Relaxed structures from a DFT study of PF3 adsorbed on Ni/Si-terminated NiSi(111)

They can include metastable forms and reference structures, such as a clean host or a free molecule. Learned potentials proposed many of the starting structures, and made any amorphous part.

A slab (F3Ni42PSi48), relaxed in rev-vdW-DF2 with the first 51 atoms held:
94
Lattice="12.2077 0 0 -3.6401 9.4845 0 0 0 25" pbc="T T F"
Si 10.925 0.632 6
Si 5.643 3.794 6
Si 0.36 6.955 6
Ni 10.224 2.833 6.214
Ni 4.942 5.995 6.214
Ni -0.341 9.156 6.214
Si 5.426 0.475 6.349
Si 0.144 3.637 6.349
Si 7.069 6.798 6.349
Si 1.746 1.488 6.425
Si 8.671 4.65 6.425
Si 3.389 7.811 6.425
Ni 3.874 2.291 6.56
Ni -1.409 5.453 6.56
Ni 5.516 8.614 6.56
Si 8.455 1.331 6.774
Si 3.172 4.492 6.774
Si -2.11 7.654 6.774
Ni 6.365 2.25 7.511
Ni 1.083 5.412 7.511
Ni 8.008 8.573 7.511
Ni -0.119 1.743 7.78
Ni 6.806 4.905 7.78
Ni 1.523 8.066 7.78
Si 9.998 2.662 8.517
Si 4.716 5.824 8.517
Si -0.567 8.985 8.517
Ni 2.372 1.702 8.731
Ni 9.297 4.863 8.731
Ni 4.015 8.025 8.731
Si 6.102 0.357 8.942
Si 4.499 2.505 8.866
Si 0.82 3.518 8.942
Si -0.783 5.667 8.866
Si 7.745 6.68 8.942
Si 6.142 8.828 8.866
Ni 8.229 1.16 9.077
Ni 2.947 4.321 9.077
Ni -2.336 7.483 9.077
Si 0.603 0.2 9.291
Si 7.528 3.361 9.291
Si 2.246 6.522 9.291
Ni 10.721 1.119 10.028
Ni 5.438 4.28 10.028
Ni 0.156 7.441 10.028
Ni 4.236 0.612 10.296
Ni -1.046 3.773 10.296
Ni 5.879 6.934 10.296
Si 2.147 1.531 11.033
Si 9.072 4.692 11.033
Si 3.789 7.854 11.033
Ni 6.723 0.558 11.223
Ni 1.438 3.714 11.228
Ni 8.366 6.886 11.227
Si 8.857 1.349 11.403
Si 3.58 4.504 11.415
Si -1.702 7.679 11.396
Si 5.172 2.368 11.489
Si -0.105 5.538 11.464
Si 6.8 8.692 11.454
Ni 7.31 3.167 11.581
Ni 2.029 6.328 11.585
Ni -3.264 9.483 11.552
Si 6.609 5.385 11.791
Si 1.329 8.549 11.793
Si -0.321 2.22 11.853
Ni 4.492 6.301 12.536
Ni -0.793 9.464 12.532
Ni 9.77 3.133 12.587
Ni -2.004 5.809 12.818
Ni 4.922 8.924 12.846
Ni 3.287 2.612 12.855
Si 6.548 0.302 13.623
Si 1.302 3.492 13.607
Si 8.19 6.607 13.629
Ni 5.707 2.532 13.723
Ni 0.459 5.715 13.701
Ni 7.361 8.825 13.662
Si 0.926 0.008 13.872
Si 9.444 1.217 13.971
Si 7.832 3.211 13.959
Si 4.21 4.417 14.037
Ni 6.421 5.032 13.983
Si 2.603 6.388 13.951
Si -1.053 7.573 14.026
Ni 1.152 8.197 13.989
Si -1.091 4.18 14.149
Si 4.187 0.914 14.246
Ni -0.533 1.9 14.191
Si 5.828 7.231 14.247
P -0.46 1.927 16.29
F 0.715 2.709 16.999
F 11.903 0.556 17.056
F 10.552 2.509 17.147

A slab (F3Ni42PSi48), relaxed in rev-vdW-DF2 with the first 51 atoms held:
94
Lattice="12.2077 0 0 -3.6401 9.4845 0 0 0 25" pbc="T T F"
Si 10.925 0.632 6
Si 5.643 3.794 6
Si 0.36 6.955 6
Ni 10.224 2.833 6.214
Ni 4.942 5.995 6.214
Ni -0.341 9.156 6.214
Si 5.426 0.475 6.349
Si 0.144 3.637 6.349
Si 7.069 6.798 6.349
Si 1.746 1.488 6.425
Si 8.671 4.65 6.425
Si 3.389 7.811 6.425
Ni 3.874 2.291 6.56
Ni -1.409 5.453 6.56
Ni 5.516 8.614 6.56
Si 8.455 1.331 6.774
Si 3.172 4.492 6.774
Si -2.11 7.654 6.774
Ni 6.365 2.25 7.511
Ni 1.083 5.412 7.511
Ni 8.008 8.573 7.511
Ni -0.119 1.743 7.78
Ni 6.806 4.905 7.78
Ni 1.523 8.066 7.78
Si 9.998 2.662 8.517
Si 4.716 5.824 8.517
Si -0.567 8.985 8.517
Ni 2.372 1.702 8.731
Ni 9.297 4.863 8.731
Ni 4.015 8.025 8.731
Si 6.102 0.357 8.942
Si 4.499 2.505 8.866
Si 0.82 3.518 8.942
Si -0.783 5.667 8.866
Si 7.745 6.68 8.942
Si 6.142 8.828 8.866
Ni 8.229 1.16 9.077
Ni 2.947 4.321 9.077
Ni -2.336 7.483 9.077
Si 0.603 0.2 9.291
Si 7.528 3.361 9.291
Si 2.246 6.522 9.291
Ni 10.721 1.119 10.028
Ni 5.438 4.28 10.028
Ni 0.156 7.441 10.028
Ni 4.236 0.612 10.296
Ni -1.046 3.773 10.296
Ni 5.879 6.934 10.296
Si 2.147 1.531 11.033
Si 9.072 4.692 11.033
Si 3.789 7.854 11.033
Ni 6.724 0.558 11.223
Ni 1.438 3.714 11.228
Ni 8.366 6.886 11.227
Si 8.857 1.349 11.403
Si 3.58 4.505 11.415
Si -1.702 7.679 11.396
Si 5.172 2.368 11.489
Si -0.105 5.538 11.464
Si 6.8 8.692 11.454
Ni 7.31 3.167 11.582
Ni 2.029 6.328 11.585
Ni -3.264 9.483 11.552
Si 6.609 5.385 11.791
Si 1.329 8.549 11.793
Si -0.321 2.22 11.853
Ni 4.492 6.302 12.537
Ni -0.793 9.465 12.533
Ni 9.77 3.133 12.587
Ni -2.004 5.809 12.818
Ni 4.922 8.924 12.845
Ni 3.287 2.612 12.855
Si 6.548 0.303 13.622
Si 1.301 3.493 13.607
Si 8.19 6.609 13.629
Ni 5.707 2.533 13.723
Ni 0.458 5.716 13.701
Ni 7.36 8.826 13.663
Si 0.925 0.008 13.872
Si 9.443 1.217 13.971
Si 7.832 3.212 13.959
Si 4.21 4.418 14.037
Ni 6.421 5.033 13.983
Si 2.602 6.388 13.952
Si -1.053 7.574 14.026
Ni 1.152 8.198 13.989
Si 4.187 0.915 14.246
Ni -0.532 1.902 14.19
Si -1.093 4.182 14.151
Si 5.827 7.232 14.248
P -0.46 1.935 16.289
F 0.707 2.731 16.997
F 11.915 0.568 17.059
F 10.546 2.507 17.144

A slab (F3Ni42PSi48), relaxed in rev-vdW-DF2 with the first 51 atoms held:
94
Lattice="12.2077 0 0 -3.6401 9.4845 0 0 0 25" pbc="T T F"
Si 10.925 0.632 6
Si 5.643 3.794 6
Si 0.36 6.955 6
Ni 10.224 2.833 6.214
Ni 4.942 5.995 6.214
Ni -0.341 9.156 6.214
Si 5.426 0.475 6.349
Si 0.144 3.637 6.349
Si 7.069 6.798 6.349
Si 1.746 1.488 6.425
Si 8.671 4.65 6.425
Si 3.389 7.811 6.425
Ni 3.874 2.291 6.56
Ni -1.409 5.453 6.56
Ni 5.516 8.614 6.56
Si 8.455 1.331 6.774
Si 3.172 4.492 6.774
Si -2.11 7.654 6.774
Ni 6.365 2.25 7.511
Ni 1.083 5.412 7.511
Ni 8.008 8.573 7.511
Ni -0.119 1.743 7.78
Ni 6.806 4.905 7.78
Ni 1.523 8.066 7.78
Si 9.998 2.662 8.517
Si 4.716 5.824 8.517
Si -0.567 8.985 8.517
Ni 2.372 1.702 8.731
Ni 9.297 4.863 8.731
Ni 4.015 8.025 8.731
Si 6.102 0.357 8.942
Si 4.499 2.505 8.866
Si 0.82 3.518 8.942
Si -0.783 5.667 8.866
Si 7.745 6.68 8.942
Si 6.142 8.828 8.866
Ni 8.229 1.16 9.077
Ni 2.947 4.321 9.077
Ni -2.336 7.483 9.077
Si 0.603 0.2 9.291
Si 7.528 3.361 9.291
Si 2.246 6.522 9.291
Ni 10.721 1.119 10.028
Ni 5.438 4.28 10.028
Ni 0.156 7.441 10.028
Ni 4.236 0.612 10.296
Ni -1.046 3.773 10.296
Ni 5.879 6.934 10.296
Si 2.147 1.531 11.033
Si 9.072 4.692 11.033
Si 3.789 7.854 11.033
Ni 6.717 0.549 11.227
Ni 1.437 3.709 11.218
Ni 8.37 6.878 11.223
Si 8.853 1.328 11.408
Si 3.568 4.498 11.405
Si -1.698 7.645 11.413
Si 5.164 2.368 11.49
Si 6.809 8.684 11.488
Ni 0.38 -0.001 11.571
Ni 7.301 3.161 11.569
Si -0.097 5.494 11.601
Ni 2.009 6.319 11.596
Si -0.328 2.217 11.784
Si 6.624 5.384 11.789
Si 1.317 8.547 11.784
Ni 9.751 3.123 12.508
Ni 4.501 6.293 12.503
Ni -0.804 9.464 12.535
Ni 3.276 2.626 12.858
Ni -1.977 5.762 12.906
Ni 4.918 8.936 12.86
Si 6.54 0.309 13.627
Si 1.232 3.406 13.593
Si 8.193 6.612 13.632
Ni 5.709 2.54 13.715
Ni 7.351 8.848 13.714
Si 0.915 0.057 13.942
Si 7.852 3.2 13.939
Si 2.635 6.484 13.881
Si 9.475 1.246 14.04
Ni -0.519 1.855 13.981
Si 4.2 4.43 14.025
Ni 6.421 5.027 13.98
Si -1.119 7.619 14
Ni 1.123 8.229 13.976
Ni 0.415 5.693 14.073
Si 4.177 0.939 14.243
Si 5.833 7.225 14.235
Si -1.216 4.005 14.268
P 0.542 5.61 16.192
F 1.042 4.279 16.881
F 1.508 6.602 16.955
F -0.742 5.864 17.079

A slab (F3Ni42PSi48), relaxed in rev-vdW-DF2 with the first 51 atoms held:
94
Lattice="12.2077 0 0 -3.6401 9.4845 0 0 0 25" pbc="T T F"
Si 10.925 0.632 6
Si 5.643 3.794 6
Si 0.36 6.955 6
Ni 10.224 2.833 6.214
Ni 4.942 5.995 6.214
Ni -0.341 9.156 6.214
Si 5.426 0.475 6.349
Si 0.144 3.637 6.349
Si 7.069 6.798 6.349
Si 1.746 1.488 6.425
Si 8.671 4.65 6.425
Si 3.389 7.811 6.425
Ni 3.874 2.291 6.56
Ni -1.409 5.453 6.56
Ni 5.516 8.614 6.56
Si 8.455 1.331 6.774
Si 3.172 4.492 6.774
Si -2.11 7.654 6.774
Ni 6.365 2.25 7.511
Ni 1.083 5.412 7.511
Ni 8.008 8.573 7.511
Ni -0.119 1.743 7.78
Ni 6.806 4.905 7.78
Ni 1.523 8.066 7.78
Si 9.998 2.662 8.517
Si 4.716 5.824 8.517
Si -0.567 8.985 8.517
Ni 2.372 1.702 8.731
Ni 9.297 4.863 8.731
Ni 4.015 8.025 8.731
Si 6.102 0.357 8.942
Si 4.499 2.505 8.866
Si 0.82 3.518 8.942
Si -0.783 5.667 8.866
Si 7.745 6.68 8.942
Si 6.142 8.828 8.866
Ni 8.229 1.16 9.077
Ni 2.947 4.321 9.077
Ni -2.336 7.483 9.077
Si 0.603 0.2 9.291
Si 7.528 3.361 9.291
Si 2.246 6.522 9.291
Ni 10.721 1.119 10.028
Ni 5.438 4.28 10.028
Ni 0.156 7.441 10.028
Ni 4.236 0.612 10.296
Ni -1.046 3.773 10.296
Ni 5.879 6.934 10.296
Si 2.147 1.531 11.033
Si 9.072 4.692 11.033
Si 3.789 7.854 11.033
Ni 6.721 0.552 11.228
Ni 1.441 3.724 11.227
Ni 8.366 6.881 11.223
Si 8.862 1.343 11.415
Si 3.581 4.517 11.396
Si -1.708 7.672 11.403
Si 5.178 2.377 11.464
Si -0.125 5.53 11.454
Si 6.814 8.691 11.489
Ni 0.385 0.005 11.581
Ni 7.312 3.166 11.585
Ni 2.018 6.321 11.552
Si -0.316 2.224 11.791
Si 6.611 5.387 11.793
Si 1.321 8.543 11.853
Ni 9.774 3.14 12.536
Ni 4.489 6.303 12.533
Ni -0.795 9.456 12.587
Ni 3.279 2.648 12.818
Ni -2.003 5.762 12.845
Ni 4.93 8.935 12.855
Si 6.585 0.331 13.608
Si 1.265 3.447 13.629
Si 8.191 6.626 13.622
Ni 5.741 2.554 13.7
Ni 0.435 5.665 13.663
Ni 7.349 8.855 13.723
Si 2.568 6.332 13.872
Si 0.906 0.05 13.959
Si 9.493 1.256 14.037
Ni -0.504 1.871 13.983
Si 7.885 3.227 13.951
Si 4.229 4.412 14.026
Ni 6.434 5.037 13.989
Si -1.122 7.54 13.97
Si 4.191 1.02 14.148
Si -1.098 4.07 14.247
Si 5.829 7.237 14.246
Ni 1.109 8.224 14.191
P 1.177 8.257 16.29
F 2.348 9.044 17.001
F 1.331 6.889 17.062
F -0.022 8.839 17.141

A slab (F3Ni42PSi48), relaxed in rev-vdW-DF2 with the first 51 atoms held:
94
Lattice="12.2077 0 0 -3.6401 9.4845 0 0 0 25" pbc="T T F"
Si 10.925 0.632 6
Si 5.643 3.794 6
Si 0.36 6.955 6
Ni 10.224 2.833 6.214
Ni 4.942 5.995 6.214
Ni -0.341 9.156 6.214
Si 5.426 0.475 6.349
Si 0.144 3.637 6.349
Si 7.069 6.798 6.349
Si 1.746 1.488 6.425
Si 8.671 4.65 6.425
Si 3.389 7.811 6.425
Ni 3.874 2.291 6.56
Ni -1.409 5.453 6.56
Ni 5.516 8.614 6.56
Si 8.455 1.331 6.774
Si 3.172 4.492 6.774
Si -2.11 7.654 6.774
Ni 6.365 2.25 7.511
Ni 1.083 5.412 7.511
Ni 8.008 8.573 7.511
Ni -0.119 1.743 7.78
Ni 6.806 4.905 7.78
Ni 1.523 8.066 7.78
Si 9.998 2.662 8.517
Si 4.716 5.824 8.517
Si -0.567 8.985 8.517
Ni 2.372 1.702 8.731
Ni 9.297 4.863 8.731
Ni 4.015 8.025 8.731
Si 6.102 0.357 8.942
Si 4.499 2.505 8.866
Si 0.82 3.518 8.942
Si -0.783 5.667 8.866
Si 7.745 6.68 8.942
Si 6.142 8.828 8.866
Ni 8.229 1.16 9.077
Ni 2.947 4.321 9.077
Ni -2.336 7.483 9.077
Si 0.603 0.2 9.291
Si 7.528 3.361 9.291
Si 2.246 6.522 9.291
Ni 10.721 1.119 10.028
Ni 5.438 4.28 10.028
Ni 0.156 7.441 10.028
Ni 4.236 0.612 10.296
Ni -1.046 3.773 10.296
Ni 5.879 6.934 10.296
Si 2.147 1.531 11.033
Si 9.072 4.692 11.033
Si 3.789 7.854 11.033
Ni 6.719 0.561 11.246
Ni 1.449 3.717 11.221
Ni 8.362 6.886 11.232
Si 8.86 1.339 11.419
Si 3.586 4.515 11.415
Si -1.712 7.657 11.411
Si 5.172 2.372 11.482
Si -0.108 5.526 11.476
Si 6.819 8.689 11.5
Ni 0.387 0.016 11.578
Ni 7.305 3.166 11.58
Ni 2.029 6.325 11.569
Si -0.324 2.23 11.789
Si 6.612 5.389 11.794
Si 1.338 8.545 11.782
Ni 9.757 3.134 12.545
Ni -0.802 9.446 12.529
Ni 4.492 6.309 12.551
Ni 3.278 2.617 12.835
Ni -1.991 5.758 12.847
Ni 4.938 8.943 12.875
Si 1.273 3.459 13.613
Si 8.225 6.622 13.641
Si 6.532 0.293 13.658
Ni 5.702 2.512 13.718
Ni 0.452 5.678 13.698
Ni 7.422 8.863 13.728
Si 7.843 3.187 13.939
Si 2.581 6.358 13.932
Si 1.01 0.114 14.006
Si 9.507 1.238 14.05
Ni -0.505 1.876 13.972
Si 4.224 4.398 14.023
Ni 6.435 5.029 13.985
Si -1.058 7.531 13.989
Ni 1.139 8.183 13.964
Si 4.108 0.92 14.241
Si -1.085 4.071 14.237
Si 5.879 7.245 14.224
P 2.37 0.764 16.076
F 2.587 2.248 16.617
F 1.049 0.521 16.97
F -0.356 9.397 17.064
